Relaxed structures: P42/mnm MgF2(100) on Cmcm NaAlF4(010)

4 cells of MgF2(100) on 3 of NaAlF4(010), with [001] along [10-1]; the film is strained by +4.9% and −3.1% in the plane and −0.1% along its normal. The learned potential PET-MAD placed the film on the substrate, for up to three pairs of terminations. DFT then relaxed up to 6 Å on each side of the interface, with the rest of the substrate held and the rest of the film rigid, and the same atoms of each slab alone.

The interface (18 Al, 136 F, 32 Mg and 18 Na atoms), relaxed in r2SCAN+rVV10:
204
Lattice="3.6063 5.2148 0 -7.2127 5.2148 0 0 0 53.76" pbc="T T F"
F -0.002 0.036 6.783
F -0.001 2.583 6.793
Na -5.412 3.917 6.775
Na -1.806 3.917 6.775
Na 1.801 3.917 6.775
F -3.608 5.251 6.783
F -0.002 5.251 6.783
F -3.607 7.798 6.793
F -0.001 7.798 6.793
Al 0 1.304 7.998
Al -3.607 6.519 7.998
Al 0 6.519 7.998
F -5.41 6.516 8.092
F -1.804 6.516 8.092
F 1.802 6.516 8.092
F -0.002 2.602 9.304
F -3.607 5.211 9.296
F 0 5.211 9.296
F -3.609 7.816 9.304
F -0.002 7.816 9.304
F -3.607 10.426 9.296
F -5.409 3.912 10.506
F -1.803 3.912 10.506
F 1.803 3.912 10.506
Al -3.606 3.911 10.572
Al 0.001 3.911 10.572
Al -3.606 9.126 10.572
F -3.606 2.666 11.834
F 0 2.666 11.834
F -3.606 5.156 11.834
F 0 5.156 11.834
F -3.606 7.881 11.834
F -3.606 10.371 11.834
Na -1.803 1.304 12.188
Na -5.41 6.519 12.188
Na -1.803 6.519 12.188
Na -3.606 3.911 13.803
Na 0 3.911 13.803
Na -3.606 9.126 13.803
F -1.803 2.549 14.156
F -5.41 5.274 14.156
F -1.803 5.273 14.156
F 1.803 5.273 14.156
F -5.41 7.764 14.156
F -1.803 7.764 14.156
Al -1.803 1.304 15.42
Al -5.41 6.519 15.42
Al -1.803 6.519 15.42
F 0 1.304 15.483
F -3.606 6.518 15.483
F 0 6.518 15.483
F -1.803 2.607 16.687
F 1.803 2.607 16.687
F -5.41 5.215 16.687
F -1.803 5.215 16.687
F 1.803 5.215 16.687
F -1.803 7.822 16.687
F -3.606 3.911 17.89
F 0 3.911 17.89
F -3.606 9.126 17.89
Al -5.41 3.911 17.953
Al -1.803 3.911 17.953
Al 1.803 3.911 17.953
F -1.803 2.666 19.217
F 1.803 2.666 19.217
F -5.41 5.156 19.217
F -1.803 5.156 19.217
F 1.803 5.156 19.217
F -1.803 7.881 19.217
Na 0 1.304 19.571
Na -3.606 6.518 19.571
Na 0 6.518 19.571
Na -5.41 3.911 21.185
Na -1.803 3.911 21.185
Na 1.803 3.911 21.185
F 0 0.059 21.539
F 0 2.549 21.539
F -3.606 5.273 21.539
F 0 5.273 21.539
F -3.606 7.764 21.539
F 0 7.764 21.539
Al -0.008 1.298 22.806
Al -3.601 6.521 22.804
F -1.795 6.524 22.844
Al 0 6.514 22.801
F -1.815 1.312 22.851
F -5.408 6.507 22.907
F 3.536 5.186 24.029
F -0.05 2.571 24.113
F -3.517 5.226 24.096
F -0.029 5.183 24.068
F -3.557 7.811 24.076
F -0.006 7.816 24.089
F -5.418 4.034 25.204
F 1.805 3.805 25.259
Al -3.639 3.924 25.391
F -1.812 3.873 25.379
Al 0.017 3.878 25.402
Al -3.608 9.149 25.367
Na -1.8 6.426 26.248
F 0.068 5.196 26.542
F 3.525 5.237 26.525
Na -1.858 1.419 26.586
F -3.616 5.171 26.631
F -3.5 7.879 26.57
F -0.151 7.868 26.574
F 0.024 2.664 26.68
Na -5.384 6.544 26.824
F 1.233 6.709 28.801
F -2.568 9.438 28.946
F -0.87 4.264 29.042
F -4.499 6.788 28.954
Mg -1.09 2.52 29.83
Mg 0.684 5.115 29.791
Mg -2.99 7.748 29.767
Mg -4.711 5.067 29.852
F 0.677 3.178 30.602
F -2.966 5.819 30.604
F -1.159 8.367 30.615
F 2.429 5.814 30.683
F -2.12 3.213 31.308
F -5.702 5.811 31.338
F -0.286 5.843 31.3
F -3.91 8.441 31.31
Mg 1.641 2.454 32.147
Mg -1.965 5.073 32.12
Mg 3.437 5.067 32.16
Mg -0.173 7.673 32.152
F -0.009 1.693 33.01
F -3.624 4.303 32.991
F 1.789 4.283 33.015
F -1.818 6.896 33.005
F -0.911 4.292 33.577
F -4.515 6.899 33.595
F 0.891 6.9 33.595
F -2.714 9.502 33.597
Mg -1.073 2.462 34.46
Mg -4.679 5.069 34.46
Mg 0.731 5.069 34.46
Mg -2.876 7.677 34.46
F 0.553 3.248 35.337
F -3.054 5.856 35.337
F 2.356 5.856 35.337
F -1.25 8.463 35.337
F -2.152 3.249 35.871
F -5.759 5.857 35.871
F -0.349 5.857 35.871
F -3.956 8.464 35.871
Mg 1.631 2.462 36.749
Mg -1.975 5.069 36.749
Mg 3.434 5.069 36.749
Mg -0.172 7.677 36.749
F 0.006 1.676 37.628
F -3.6 4.283 37.628
F 1.809 4.283 37.628
F -1.797 6.891 37.628
F -0.897 4.285 38.164
F -4.503 6.892 38.164
F 0.907 6.892 38.164
F -2.7 9.5 38.164
Mg -1.073 2.462 39.041
Mg -4.679 5.069 39.041
Mg 0.731 5.069 39.041
Mg -2.876 7.677 39.041
F 0.553 3.248 39.918
F -3.054 5.856 39.918
F 2.356 5.856 39.918
F -1.25 8.463 39.918
F -2.152 3.249 40.452
F -5.759 5.857 40.452
F -0.349 5.857 40.452
F -3.956 8.464 40.452
Mg 1.631 2.462 41.33
Mg -1.975 5.069 41.33
Mg 3.434 5.069 41.33
Mg -0.172 7.677 41.33
F -0.005 1.681 42.204
F -3.612 4.289 42.204
F 1.798 4.289 42.204
F -1.809 6.896 42.204
F -0.911 4.291 42.772
F -4.518 6.898 42.772
F 0.892 6.898 42.772
F -2.715 9.506 42.772
Mg -1.073 2.462 43.639
Mg -4.679 5.069 43.639
Mg 0.73 5.069 43.639
Mg -2.876 7.677 43.639
F 0.591 3.226 44.493
F -3.016 5.833 44.493
F 2.394 5.833 44.493
F -1.212 8.441 44.493
F -2.067 3.194 45.149
F -5.674 5.801 45.149
F -0.264 5.801 45.149
F -3.871 8.408 45.149
Mg 1.576 2.505 45.989
Mg -2.03 5.112 45.989
Mg 3.379 5.112 45.989
Mg -0.227 7.719 45.989
F 0.175 1.549 46.919
F -3.431 4.157 46.919
F 1.978 4.157 46.919
F -1.628 6.764 46.919

The strained slab of P42/mnm MgF2(100) alone (64 F and 32 Mg atoms), relaxed in r2SCAN+rVV10:
96
Lattice="3.6063 5.2148 0 -7.2127 5.2148 0 0 0 32" pbc="T T F"
F -0.748 4.152 6.991
F -4.353 6.759 6.99
F 1.055 6.759 6.99
F -2.55 9.367 6.99
Mg -1.142 2.493 7.906
Mg -4.747 5.101 7.906
Mg 0.662 5.101 7.906
Mg -2.944 7.709 7.905
F 0.624 3.179 8.746
F -2.982 5.786 8.747
F 2.427 5.786 8.747
F -1.179 8.393 8.747
F -2.124 3.214 9.404
F -5.73 5.821 9.403
F -0.321 5.821 9.403
F -3.927 8.429 9.403
Mg 1.622 2.449 10.251
Mg -1.984 5.056 10.251
Mg 3.426 5.056 10.251
Mg -0.181 7.664 10.251
F -0.019 1.67 11.12
F -3.626 4.277 11.12
F 1.784 4.277 11.12
F -1.823 6.885 11.12
F -0.921 4.278 11.694
F -4.527 6.885 11.693
F 0.882 6.885 11.694
F -2.724 9.492 11.694
Mg -1.085 2.45 12.565
Mg -4.691 5.057 12.565
Mg 0.718 5.057 12.565
Mg -2.888 7.665 12.565
F 0.54 3.236 13.442
F -3.066 5.844 13.442
F 2.343 5.844 13.442
F -1.263 8.451 13.442
F -2.165 3.237 13.976
F -5.771 5.845 13.976
F -0.362 5.845 13.976
F -3.968 8.452 13.976
Mg 1.619 2.45 14.854
Mg -1.988 5.057 14.854
Mg 3.422 5.057 14.854
Mg -0.184 7.665 14.854
F -0.006 1.664 15.732
F -3.613 4.271 15.732
F 1.797 4.271 15.732
F -1.81 6.879 15.732
F -0.909 4.273 16.269
F -4.516 6.88 16.269
F 0.894 6.88 16.269
F -2.712 9.488 16.269
Mg -1.085 2.45 17.146
Mg -4.691 5.057 17.146
Mg 0.718 5.057 17.146
Mg -2.888 7.665 17.146
F 0.54 3.236 18.023
F -3.066 5.844 18.023
F 2.343 5.844 18.023
F -1.263 8.451 18.023
F -2.165 3.237 18.557
F -5.771 5.845 18.557
F -0.362 5.845 18.557
F -3.968 8.452 18.557
Mg 1.619 2.45 19.435
Mg -1.988 5.057 19.435
Mg 3.422 5.057 19.435
Mg -0.184 7.665 19.435
F -0.018 1.669 20.308
F -3.624 4.277 20.308
F 1.785 4.277 20.308
F -1.821 6.884 20.308
F -0.924 4.279 20.877
F -4.53 6.886 20.877
F 0.879 6.886 20.877
F -2.727 9.494 20.877
Mg -1.085 2.45 21.744
Mg -4.692 5.057 21.744
Mg 0.718 5.057 21.744
Mg -2.888 7.665 21.744
F 0.578 3.214 22.597
F -3.028 5.821 22.597
F 2.381 5.821 22.597
F -1.225 8.429 22.597
F -2.08 3.182 23.253
F -5.686 5.789 23.253
F -0.277 5.789 23.253
F -3.883 8.396 23.253
Mg 1.564 2.492 24.094
Mg -2.043 5.1 24.094
Mg 3.367 5.1 24.094
Mg -0.24 7.707 24.094
F 0.163 1.537 25.024
F -3.444 4.144 25.024
F 1.966 4.144 25.024
F -1.64 6.752 25.024
